Relaxed structures from a DFT study of a Si vacancy near the interface of Si3N4 on Si(001)

They can include metastable forms and reference structures, such as a clean host or a free molecule. Learned potentials proposed many of the starting structures, and made any amorphous part.

A periodic cell (H36N144Si325, charge -2), relaxed in HSE06:
505
Lattice="11.5491 11.5491 0 -11.5491 11.5491 0 0.5542 0.4135 28.1478" pbc="T T T"
Si -4.998 8.954 0.029
N -4.574 15.116 0.004
N -4.977 10.64 0.129
N 6.897 15.092 0.061
N -0.08 16.548 0.124
N 6.634 10.687 0.204
H 0.166 17.522 0.244
N -0.034 4.747 0.318
N 4.054 15.478 0.479
Si 6.802 9.049 0.557
N -7.374 11.737 0.566
N 4.146 11.691 0.565
N -7.366 15.515 0.65
H 0.444 5.558 0.689
Si -1.828 12.007 0.804
Si 9.754 11.969 0.763
Si -1.784 19.977 0.943
Si -1.623 4.508 1.049
Si -1.838 8.474 0.98
Si -1.59 16.125 0.969
Si -9.025 11.48 1.118
H 2.188 6.565 1.161
Si 2.559 11.359 1.239
Si 2.511 14.956 1.162
Si -5.716 15.426 1.246
Si 5.659 15.374 1.228
Si -5.886 11.448 1.413
Si 5.631 11.44 1.441
Si 2.824 19.296 1.36
Si 5.144 7.9 1.485
Si 1.687 2.069 1.555
Si -6.334 7.865 1.567
Si 3.099 3.789 2.09
Si -1.716 2.344 2.229
Si -1.556 13.938 2.209
Si -1.757 6.418 2.368
Si 2.15 17.212 2.365
Si -1.754 17.945 2.384
Si -5.647 5.843 2.515
Si -1.9 10.224 2.499
Si 9.643 10.19 2.452
Si -5.597 17.485 2.503
Si 2.187 7.004 2.589
Si -9.375 9.687 2.587
Si -5.463 13.522 2.572
Si 5.942 13.499 2.6
Si 2.149 9.465 2.682
Si 2.278 13.263 2.707
Si -5.818 9.72 2.936
Si 5.726 9.69 2.948
Si 0.229 2.226 3.537
Si 0.202 6.277 3.722
Si -3.456 13.749 3.739
Si 7.972 13.725 3.744
Si 0.209 17.64 3.708
Si 0.106 21.475 3.749
Si 3.972 5.964 3.813
Si -3.655 6.096 3.771
Si 0.107 9.969 3.828
Si 0.225 13.732 3.782
Si -7.454 13.816 3.787
Si -3.648 17.664 3.802
Si 3.985 17.385 3.897
Si -3.714 9.9 3.963
Si 7.837 9.903 3.959
Si 4.121 13.529 4.081
Si -7.704 9.839 4.209
Si 3.866 9.802 4.269
Si 0.274 4.184 4.942
Si 0.193 0.345 5.066
Si -3.602 4.121 5.106
Si -3.597 15.682 5.124
Si 0.202 15.697 5.11
Si 0.183 19.527 5.136
Si -3.688 7.937 5.246
Si 0.118 8.048 5.236
Si 0.15 11.85 5.232
Si -3.643 11.878 5.231
Si 7.903 11.858 5.244
Si 4.086 4.108 5.26
Si -7.592 7.79 5.308
Si 7.885 7.953 5.265
Si -7.61 11.923 5.261
Si 4.054 15.539 5.307
Si 4.042 7.792 5.383
Si 4.015 11.734 5.524
Si -1.639 4.119 6.421
Si 2.091 4.11 6.499
Si 9.862 11.817 6.544
Si -1.703 15.656 6.521
Si -5.619 7.909 6.591
Si -1.77 7.938 6.614
Si 2.053 7.925 6.614
Si -1.75 11.79 6.633
Si -9.527 11.854 6.585
Si -5.616 11.871 6.56
Si 2.074 15.635 6.572
Si 6.037 15.635 6.556
Si -5.517 15.694 6.557
Si -1.711 19.471 6.561
Si 2.033 19.459 6.605
Si 5.988 7.93 6.662
Si 2.015 11.81 6.707
Si 6.027 11.786 6.706
Si -1.7 2.229 7.869
Si 2.046 2.228 7.927
Si -5.576 5.992 7.948
Si -1.718 5.978 7.912
Si 2.062 5.991 7.932
Si -9.467 9.868 7.912
Si -5.611 9.877 7.899
Si 9.84 9.855 7.924
Si -5.584 13.779 7.937
Si -1.738 13.76 7.936
Si -1.719 17.552 7.938
Si 6.003 6.008 7.986
Si -1.76 9.843 7.992
Si 2.072 9.824 7.993
Si 6.003 9.832 8.021
Si 2.046 13.759 8
Si 5.993 13.755 7.983
Si 2.063 17.542 7.957
Si 0.159 2.209 9.317
Si -3.649 5.987 9.291
Si 0.176 5.98 9.321
Si 4.015 6.005 9.271
Si -7.534 9.844 9.269
Si -3.71 9.829 9.316
Si 4.028 9.824 9.32
Si 7.929 9.815 9.347
Si -7.545 13.762 9.26
Si -3.66 13.757 9.301
Si 4.021 13.751 9.299
Si 7.942 13.761 9.291
Si 0.175 17.532 9.339
Si -3.635 17.553 9.33
Si 4.018 17.554 9.28
Si 0.195 21.367 9.321
Si 0.169 9.797 9.367
Si 0.142 13.748 9.36
Si 0.179 0.236 10.609
Si -7.532 11.794 10.572
Si -3.672 11.797 10.603
Si 0.17 11.772 10.641
Si 4.024 11.782 10.604
Si 7.918 11.802 10.603
Si -3.661 4.113 10.706
Si 0.177 4.107 10.726
Si 4 4.116 10.665
Si -7.532 7.907 10.673
Si -3.687 7.877 10.701
Si 0.179 7.857 10.743
Si 4.018 7.884 10.698
Si 7.896 7.88 10.741
Si -3.669 15.66 10.717
Si 0.17 15.658 10.747
Si 4.005 15.666 10.68
Si 0.191 19.43 10.727
Si -9.438 11.798 11.944
Si -5.61 11.818 11.919
Si 5.965 11.813 11.919
Si -1.759 11.712 11.965
Si 9.818 11.721 11.966
Si 2.11 11.789 11.966
Si -5.638 15.671 12.039
Si 5.922 15.667 12.038
Si -1.742 4.11 12.079
Si 2.116 4.115 12.087
Si -1.763 7.828 12.087
Si -5.63 7.867 12.079
Si 2.121 7.861 12.12
Si 5.929 7.866 12.093
Si -1.752 15.652 12.093
Si 2.116 15.662 12.095
Si -1.734 19.379 12.105
Si 2.126 19.422 12.105
Si 2.149 2.139 13.349
Si -1.755 9.791 13.349
Si -5.57 9.904 13.265
Si 2.078 9.882 13.333
Si 5.983 9.903 13.273
Si -1.744 13.64 13.275
Si -5.67 13.713 13.317
Si 5.888 13.709 13.315
Si 9.817 13.651 13.268
Si 2.078 21.443 13.316
Si 9.802 9.799 13.353
Si 2.148 13.685 13.358
Si 5.884 17.496 13.549
Si 5.884 5.944 13.558
Si -1.751 5.955 13.579
Si 2.14 5.958 13.599
Si -1.746 17.5 13.589
Si 2.142 17.514 13.591
Si -3.699 13.596 14.534
Si 7.861 13.597 14.526
Si 0.185 2.052 14.596
Si -7.501 10.039 14.561
Si 4.052 10.031 14.576
Si 0.179 13.588 14.597
Si -3.688 9.762 14.673
Si 0.159 9.793 14.712
Si 7.864 9.76 14.677
Si 0.166 21.353 14.705
Si -7.527 13.763 14.794
Si 4.028 13.757 14.793
Si -3.736 5.868 14.914
Si -3.737 17.414 14.922
Si 0.209 5.944 14.98
Si 0.214 17.488 14.979
Si 4.025 5.941 15.113
Si 4.026 17.492 15.103
Si -3.703 11.74 15.923
Si 7.849 11.743 15.918
Si -7.436 8.234 15.963
Si 4.115 8.227 15.984
Si 0.097 11.734 16.022
Si 11.645 11.745 16.014
Si 0.17 3.81 16.106
Si -3.777 7.887 16.143
Si -7.539 11.84 16.12
Si 4.012 11.837 16.126
Si -3.694 15.306 16.094
Si 7.864 15.308 16.082
Si 0.167 15.35 16.101
Si 7.763 7.884 16.15
Si 0.289 7.991 16.247
Si 0.287 19.543 16.23
Si -7.559 15.367 16.581
Si 3.995 15.365 16.573
H -1.932 9.813 17.137
H 9.617 9.816 17.117
Si -1.753 3.161 17.285
Si -1.806 8.322 17.309
Si -1.863 12.23 17.283
Si 9.687 12.236 17.278
Si -1.756 14.703 17.285
Si -1.806 19.874 17.292
Si 2.357 8.67 17.415
Si -5.527 11.709 17.383
Si 6.028 11.713 17.382
Si -9.56 11.79 17.396
Si 1.994 11.779 17.406
Si 2.35 20.227 17.387
Si -5.651 8.534 17.457
Si 5.895 8.533 17.481
Si 6.167 14.772 17.648
Si 1.808 3.312 17.744
Si -5.395 14.77 17.664
Si 1.808 14.851 17.732
N -5.471 10.136 18.165
N 6.086 10.144 18.167
N -9.443 10.243 18.244
N 2.118 10.238 18.268
N 1.626 1.639 18.478
N -5.288 13.1 18.458
N 6.274 13.108 18.452
N 1.635 13.183 18.479
N 2.767 18.971 18.53
N 2.773 7.425 18.57
N -5.912 7.375 18.728
H -5.176 6.682 18.81
N 5.632 7.394 18.772
N -1.742 3.986 18.879
H 6.401 6.749 18.915
H 0.045 7.193 18.897
H -4.735 10.1 18.877
H 6.823 10.11 18.88
N -1.745 15.524 18.88
N 6.65 15.882 18.949
N 1.332 16.056 18.942
H 0.037 18.727 18.861
N 1.337 4.511 18.962
N -4.911 15.868 18.972
N -0.399 9.87 19.433
Si -1.602 11.135 19.396
Si 9.935 11.133 19.387
N 4.015 16.633 19.431
Si 4.168 18.369 19.404
N -0.413 21.416 19.419
N 4.015 5.081 19.463
Si 4.172 6.816 19.453
Si 1.353 18.866 19.519
Si 1.359 7.324 19.56
Si -1.707 8.698 19.623
Si -1.725 20.242 19.604
Si -3.322 4.057 19.676
Si -3.329 15.584 19.679
Si -0.218 4.225 19.774
Si 1.259 10.134 19.805
Si -0.219 15.773 19.768
Si 1.245 21.682 19.777
Si 0.788 1.349 20.046
Si 0.801 12.902 20.049
N -2.771 10.058 20.132
N 8.761 10.052 20.106
N -0.857 12.403 20.206
N 10.679 12.394 20.212
Si -5.145 13.224 20.223
Si 6.408 13.237 20.216
Si -6.185 15.837 20.23
Si 5.369 15.842 20.193
Si 2.468 4.876 20.293
Si 2.469 16.425 20.263
H -1.477 13.174 20.424
H 10.062 13.167 20.429
N 1.632 20.261 20.532
N 1.641 8.718 20.576
N -3.723 14.134 20.611
N 7.818 14.166 20.612
N 0.503 2.901 20.668
N -6.45 14.235 20.722
N 5.102 14.249 20.709
N 0.521 14.457 20.662
N 1.734 6.315 20.834
N -9.949 11.514 20.789
N 1.605 11.523 20.809
N 1.732 17.863 20.798
H -7.54 10.234 20.871
H 4.006 10.255 20.865
N -2.226 7.744 20.993
H -5.381 8.663 21.018
H 6.118 8.677 21.001
N -2.265 19.276 20.956
N -3.152 5.037 21.09
N -3.162 16.556 21.092
N 4.144 7.125 21.233
N 4.143 18.701 21.176
N -0.599 5.039 21.281
N -0.606 16.584 21.277
N -5.566 12.088 21.501
N 5.987 12.104 21.492
Si 2.564 19.247 21.519
H -5.026 5.779 21.609
Si 2.572 7.693 21.565
Si -3.171 9.198 21.611
Si 8.343 9.186 21.58
Si -1.945 6.131 21.697
N -4.9 9.21 21.728
N 6.62 9.221 21.697
N -5.792 16.619 21.717
N 5.778 16.648 21.662
H -5.054 17.308 21.688
Si -1.969 17.672 21.684
N 3.068 4.341 21.842
N 3.089 15.911 21.813
N -7.555 10.367 21.882
N 3.995 10.381 21.876
Si -3.232 15.09 21.993
Si 8.305 15.123 21.995
Si -0.305 3.461 22.057
Si -0.291 15.005 22.052
Si -8.904 11.433 22.225
Si 2.664 11.451 22.239
Si -6.673 13.309 22.17
Si 4.892 13.327 22.165
Si 4.279 17.237 22.213
Si 4.254 5.649 22.289
Si -5.842 10.548 22.29
Si 5.705 10.563 22.29
N -1.771 2.74 22.367
N -8.39 13.085 22.368
N 3.178 13.105 22.363
N -1.748 14.269 22.364
H 0.095 8.672 22.535
H 0.003 20.241 22.497
H 10.929 11.548 22.74
H -0.512 11.54 22.811
Si 2.513 14.635 22.839
Si 2.488 3.065 22.861
N -0.286 19.439 23.044
N -0.214 7.89 23.097
N 2.387 19.56 23.109
N 0.806 3.037 23.237
N 2.409 8.013 23.156
N -2.552 9.505 23.238
N 8.945 9.492 23.202
N 0.832 14.562 23.223
N -2.271 6.396 23.422
N -2.325 17.934 23.397
N 10.822 11.475 23.749
N -3.535 15.29 23.697
N 8.004 15.333 23.703
Si -1.713 8.047 23.849
N -9.509 10.757 23.757
N 2.105 10.8 23.803
N -0.644 11.5 23.819
N 8.204 12.464 23.847
N -6.113 13.531 23.821
N 5.445 13.557 23.822
Si -1.782 19.582 23.831
N -3.313 12.448 23.858
Si -2.42 13.913 23.896
Si 9.1 13.921 23.892
N 4.225 17.466 23.921
Si 1.073 18.915 23.923
N 4.176 5.825 24.005
Si 1.127 7.37 24.015
N -5.49 10.777 23.999
N 6.047 10.802 23.987
N 1.358 17.281 24.108
Si -2.302 11.045 24.191
Si 9.174 11.024 24.163
N 1.355 5.739 24.286
H 4.434 7.863 24.261
Si 2.692 9.213 24.334
H 4.397 19.438 24.268
Si 2.626 20.742 24.302
N 3.056 3.428 24.412
Si -4.952 12.387 24.443
N 3.092 15.042 24.38
Si -3.147 5.294 24.487
Si 6.581 12.392 24.455
Si -3.184 16.819 24.468
H 0.618 16.767 24.576
N -7.279 8.806 24.685
N 4.323 8.786 24.667
Si 0.712 22.987 24.703
H 0.597 5.266 24.773
Si 0.815 11.505 24.78
Si 2.837 16.715 24.754
Si 0.428 2.682 24.857
Si 2.808 5.072 24.894
N -4.501 6.256 24.9
Si 0.461 14.255 24.852
N -4.565 17.691 24.902
Si 5.499 17.154 25.028
N -1.282 2.486 25.059
Si 5.456 5.495 25.104
N -1.249 14.035 25.063
Si -7.105 14.243 25.1
Si 4.472 14.302 25.081
Si -5.991 9.722 25.283
Si 5.631 9.68 25.267
N 1.353 19.935 25.299
N 1.266 1.352 25.425
N 1.426 8.425 25.363
N 1.318 12.995 25.543
N -1.53 19.89 25.546
N -1.441 8.372 25.569
N 8.736 10.77 25.821
N 5.234 15.655 25.799
N -2.731 10.807 25.86
N -6.337 15.548 25.884
N 0.421 15.583 25.926
N 0.409 3.958 26.005
N -2.407 4.868 26.01
N 6.979 8.71 26.007
N -2.383 16.434 25.968
N 0.213 22.192 26.085
N 0.334 10.697 26.152
N -4.963 12.516 26.181
N 6.587 12.533 26.201
Si -1.231 15.246 26.242
Si 0.028 20.515 26.215
Si -1.258 3.659 26.274
N -4.554 8.805 26.275
Si 0.124 9.022 26.283
Si 8.671 9.15 26.319
N -7.656 13.127 26.277
N 3.943 13.218 26.315
Si 6.714 7.042 26.41
Si -2.722 9.199 26.364
Si -4.767 7.042 26.451
N 4.812 10.505 26.504
N 2.826 16.854 26.492
N 5.163 6.392 26.614
N -6.738 10.494 26.566
N 5.203 18.036 26.571
N 2.818 5.042 26.662
Si -9.29 12.984 26.833
H -7.551 10.027 26.94
Si -3.531 11.921 27.035
Si 8.026 11.896 27.016
Si -6.486 12.113 27.005
Si 5.052 12.102 26.99
Si 2.333 13.211 26.959
H 4.312 9.886 27.128
Si 4.449 16.582 27.079
Si 4.465 4.923 27.217
Si 1.446 16.077 27.176
Si 1.436 4.254 27.341
H -1.318 14.795 27.63
Si -2.898 16.69 27.628
N -3.74 18.152 27.619
H -1.41 3.229 27.662
Si -2.919 5.082 27.689
N -3.737 6.57 27.693
Si 0.441 11.058 27.832
N -9.42 11.535 27.811
N 9.135 12.816 27.803
Si 0.469 22.486 27.768
N -2.493 12.863 27.89
N 2.099 14.687 27.946
N 1.793 2.688 27.965
N 8.889 9.011 28.048
N 0.046 9.253 28.041
N 2.04 11.829 28.011
N 0.084 20.699 27.984
H -3.168 7.316 28.081
N -2.714 8.994 28.072
H 7.751 14.531 28.129
H -3.679 14.564 28.123
H -3.249 18.906 28.078
H 3.005 19.874 28.076
